Relaxed crystal structures

MgZn2N2 (P-3m1), relaxed in r2SCAN:
{"group": "P-3m1", "cell": {"a": 3.309, "c": 5.73}, "sites": [["Mg", "1a", 0, 0, 0], ["Zn", "2d", "1/3", "2/3", 0.3476], ["N", "2d", "1/3", "2/3", 0.7665]]}

Ca2ZnN (Cmcm), relaxed in r2SCAN:
{"group": "Cmcm", "cell": {"a": 3.532, "b": 19.088, "c": 4.829}, "sites": [["Ca", "4c", 0, 0.1117, 0.25], ["Ca", "4c", 0, 0.2822, 0.25], ["Zn", "4c", 0, 0.4728, 0.25], ["N", "4c", 0, 0.6951, 0.25]]}

ZnSc3N2 (P63/mmc), relaxed in r2SCAN:
{"group": "P6_3/mmc", "cell": {"a": 3.192, "c": 19.443}, "sites": [["Zn", "2b", 0, 0, 0.25], ["Sc", "2a", 0, 0, 0], ["Sc", "4f", "1/3", "2/3", 0.1299], ["N", "4f", "1/3", "2/3", 0.5684]]}

ZnSc4N3 (P63/mmc), relaxed in r2SCAN:
{"group": "P6_3/mmc", "cell": {"a": 3.19, "c": 24.659}, "sites": [["Zn", "2c", "1/3", "2/3", 0.25], ["Sc", "4e", 0, 0, 0.1547], ["Sc", "4f", "1/3", "2/3", 0.0514], ["N", "2a", 0, 0, 0], ["N", "4f", "1/3", "2/3", 0.6071]]}
